Relaxed structures from a DFT study of NbO (Pm-3m)

They can include metastable forms and reference structures, such as a clean host or a free molecule. Learned potentials proposed many of the starting structures, and made any amorphous part.

A crystal (NbO), relaxed in rev-vdW-DF2:
{"group": "Pm-3m", "cell": {"a": 4.217}, "sites": [["Nb", "3c", 0, 0.5, 0.5], ["O", "3d", 0, 0, 0.5]]}
